Relaxed structures: Fm-3m KCl(100) on R-3c IrF3(10-11)

5 cells of KCl(100) on 4 of IrF3(10-11), with [031] along [10-1-2]; the film is strained by −0.9% and −3.7% in the plane and +0.7% along its normal. The learned potential PET-MAD placed the film on the substrate, for up to three pairs of terminations. DFT then relaxed up to 6 Å on each side of the interface, with the rest of the substrate held and the rest of the film rigid, and the same atoms of each slab alone.

The interface (30 Cl, 108 F, 36 Ir and 30 K atoms), relaxed in r2SCAN+rVV10:
204
Lattice="0 9.4981 0 -9.7763 0 0 0 0 50.4" pbc="T T F"
F -8.191 3.015 6.697
F -3.303 3.015 6.697
F -5.898 5.1 7.567
F -1.01 5.1 7.567
F -8.273 0.588 7.697
F -3.385 0.588 7.697
Ir -9.384 2.333 7.942
Ir -4.496 2.333 7.942
F -6.479 7.976 8.166
F -1.59 7.976 8.166
F -8.408 5.311 8.561
F -3.519 5.311 8.561
F -5.702 1.025 8.899
F -0.813 1.025 8.899
Ir -5 4.269 8.957
Ir -0.112 4.269 8.957
Ir -7.291 9.296 9.238
Ir -2.403 9.296 9.238
F -6.757 3.437 9.503
F -1.869 3.437 9.503
F -8.867 8.106 9.548
F -3.979 8.106 9.548
F -5.637 5.947 10.221
F -0.749 5.947 10.221
F -8.229 1.188 10.384
F -3.341 1.188 10.384
F -9.052 3.775 10.761
F -4.164 3.775 10.761
F -6.47 8.57 10.909
F -1.581 8.57 10.909
Ir -9.732 7.452 11.243
Ir -4.844 7.452 11.243
Ir -7.394 2.749 11.269
Ir -2.505 2.749 11.269
F -5.721 1.671 11.595
F -0.832 1.671 11.595
F -8.09 6.351 11.551
F -3.202 6.351 11.551
F -6.494 4.252 12.242
F -1.606 4.252 12.242
F -8.899 8.956 12.295
F -4.011 8.956 12.295
F -8.122 2.071 12.99
F -3.234 2.071 12.99
F -5.678 6.82 12.99
F -0.789 6.82 12.99
Ir -4.888 0.976 13.285
Ir 0 0.976 13.285
Ir -7.332 5.725 13.285
Ir -2.444 5.725 13.285
F -8.987 4.629 13.58
F -4.099 4.629 13.58
F -6.543 9.378 13.58
F -1.655 9.378 13.58
F -5.753 2.477 14.295
F -0.865 2.477 14.295
F -8.197 7.226 14.295
F -3.309 7.226 14.295
F -8.987 0.325 15.011
F -4.099 0.325 15.011
F -6.543 5.074 15.011
F -1.655 5.074 15.011
Ir -4.888 3.979 15.306
Ir 0 3.979 15.306
Ir -7.332 8.728 15.306
Ir -2.444 8.728 15.306
F -8.122 2.884 15.601
F -3.234 2.884 15.601
F -5.678 7.633 15.601
F -0.789 7.633 15.601
F -6.467 0.732 16.316
F -1.579 0.732 16.316
F -8.911 5.481 16.316
F -4.023 5.481 16.316
F -5.678 3.329 17.032
F -0.789 3.329 17.032
F -8.122 8.078 17.032
F -3.234 8.078 17.032
Ir -7.332 2.233 17.327
Ir -2.444 2.233 17.327
Ir -4.888 6.982 17.327
Ir 0 6.982 17.327
F -8.987 1.138 17.622
F -4.099 1.138 17.622
F -6.543 5.887 17.622
F -1.655 5.887 17.622
F -8.197 3.735 18.337
F -3.309 3.735 18.337
F -5.753 8.484 18.337
F -0.865 8.484 18.337
F -6.543 1.583 19.053
F -1.655 1.583 19.053
F -8.987 6.332 19.053
F -4.099 6.332 19.053
Ir -4.888 0.488 19.348
Ir 0 0.488 19.348
Ir -7.332 5.237 19.348
Ir -2.444 5.237 19.348
F -5.678 4.141 19.643
F -0.789 4.141 19.643
F -8.122 8.89 19.643
F -3.234 8.89 19.643
F -6.48 6.777 20.31
F -4.007 1.942 20.413
F -8.937 1.994 20.362
F -1.612 6.755 20.373
F -3.245 4.544 21.043
F -8.187 4.582 21.048
F -5.677 9.329 21.062
F -0.749 9.346 21.086
Ir -4.918 3.461 21.326
Ir -0.049 3.473 21.4
Ir -7.329 8.235 21.395
Ir -2.421 8.28 21.405
F -6.569 2.379 21.569
F -8.954 7.13 21.761
F -4.044 7.219 21.775
F -1.671 2.401 21.904
F -5.896 5.058 22.071
F -8.213 0.234 22.396
F -3.173 0.286 22.534
F -0.868 4.939 22.457
F -4.231 2.747 23.058
F -9.001 2.868 23.116
F -6.578 7.536 23.143
F -1.627 7.576 23.116
Ir -7.304 1.735 23.327
F -3.449 5.103 23.443
Ir -5.07 6.223 23.432
Ir -9.76 6.479 23.477
F -5.776 0.617 23.632
Ir -2.548 1.825 23.668
F -8.204 5.279 24.086
F -0.953 0.961 24.325
F -6.321 3.179 24.313
F -9.152 7.978 24.512
F -8.025 1.103 25.003
F -2.093 3.299 25.089
Ir -6.461 5.068 25.124
F -0.923 5.782 25.093
F -3.845 6.965 25.058
F -3.432 1.131 25.263
Ir -2.851 5.176 25.351
K -9.484 2.987 25.836
F -4.657 4.522 25.929
K -1.453 8.585 26.076
K -5.882 0.475 26.181
Cl -6.842 7.015 26.207
Cl -7.041 3.82 27.21
Cl -2.173 5.166 27.558
K -3.046 2.144 27.814
Cl -0.284 1.098 28.004
Cl -3.94 8.8 28.105
K -5.007 6.05 28.304
Cl -3.606 2.575 30.82
K -0.547 1.474 31.017
K -6.601 3.358 31.129
K -4.472 9.133 31.133
Cl -7.384 0.513 31.209
Cl -9.433 4.386 31.168
K -2.501 5.345 31.232
Cl -5.526 6.212 31.189
K -8.481 7.253 31.163
Cl -1.595 8.155 31.268
K -7.461 0.561 34.283
Cl -0.617 1.511 34.283
K -3.55 2.46 34.283
Cl -6.483 3.41 34.283
K -9.416 4.36 34.283
Cl -2.573 5.31 34.283
K -5.505 6.26 34.283
Cl -8.438 7.21 34.283
K -1.595 8.159 34.283
Cl -4.528 9.109 34.283
Cl -7.461 0.561 37.425
K -0.617 1.511 37.425
Cl -3.55 2.46 37.425
K -6.483 3.41 37.425
Cl -9.416 4.36 37.425
K -2.573 5.31 37.425
Cl -5.505 6.26 37.425
K -8.438 7.21 37.425
Cl -1.595 8.159 37.425
K -4.528 9.109 37.425
K -7.45 0.563 40.563
Cl -0.61 1.514 40.565
K -3.54 2.463 40.563
Cl -6.476 3.414 40.565
K -9.405 4.363 40.563
Cl -2.566 5.313 40.565
K -5.495 6.262 40.563
Cl -8.431 7.213 40.565
K -1.584 8.162 40.563
Cl -4.521 9.113 40.565
Cl -7.458 0.56 43.702
K -0.613 1.51 43.676
Cl -3.547 2.46 43.702
K -6.479 3.409 43.676
Cl -9.413 4.359 43.702
K -2.569 5.309 43.676
Cl -5.503 6.259 43.702
K -8.434 7.209 43.676
Cl -1.592 8.159 43.702
K -4.524 9.108 43.676

The strained slab of Fm-3m KCl(100) alone (30 Cl and 30 K atoms), relaxed in r2SCAN+rVV10:
60
Lattice="0 9.4981 0 -9.7763 0 0 0 0 28.8" pbc="T T F"
K -7.517 0.561 6.58
Cl -0.671 1.512 6.564
K -3.602 2.463 6.59
Cl -6.535 3.411 6.563
K -9.471 4.359 6.589
Cl -2.622 5.308 6.551
K -5.567 6.261 6.59
Cl -8.497 7.213 6.56
K -1.648 8.156 6.585
Cl -4.583 9.108 6.56
Cl -7.519 0.558 9.691
K -0.673 1.508 9.694
Cl -3.612 2.457 9.697
K -6.54 3.406 9.693
Cl -9.48 4.359 9.696
K -2.63 5.308 9.693
Cl -5.563 6.258 9.698
K -8.499 7.209 9.694
Cl -1.654 8.158 9.693
K -4.586 9.108 9.693
K -7.524 0.562 12.83
Cl -0.68 1.512 12.83
K -3.613 2.461 12.83
Cl -6.546 3.411 12.83
K -9.479 4.361 12.83
Cl -2.636 5.311 12.83
K -5.569 6.261 12.83
Cl -8.502 7.21 12.83
K -1.658 8.16 12.83
Cl -4.591 9.11 12.83
Cl -7.524 0.562 15.972
K -0.68 1.512 15.972
Cl -3.613 2.461 15.972
K -6.546 3.411 15.972
Cl -9.479 4.361 15.972
K -2.636 5.311 15.972
Cl -5.569 6.261 15.972
K -8.502 7.21 15.972
Cl -1.658 8.16 15.972
K -4.591 9.11 15.972
K -7.513 0.564 19.11
Cl -0.673 1.515 19.112
K -3.603 2.464 19.11
Cl -6.539 3.415 19.112
K -9.469 4.364 19.11
Cl -2.629 5.314 19.112
K -5.558 6.263 19.11
Cl -8.495 7.214 19.112
K -1.647 8.163 19.11
Cl -4.584 9.113 19.112
Cl -7.521 0.561 22.248
K -0.676 1.511 22.223
Cl -3.61 2.461 22.248
K -6.542 3.41 22.223
Cl -9.476 4.36 22.248
K -2.632 5.31 22.223
Cl -5.566 6.26 22.248
K -8.498 7.21 22.223
Cl -1.655 8.16 22.248
K -4.587 9.109 22.223
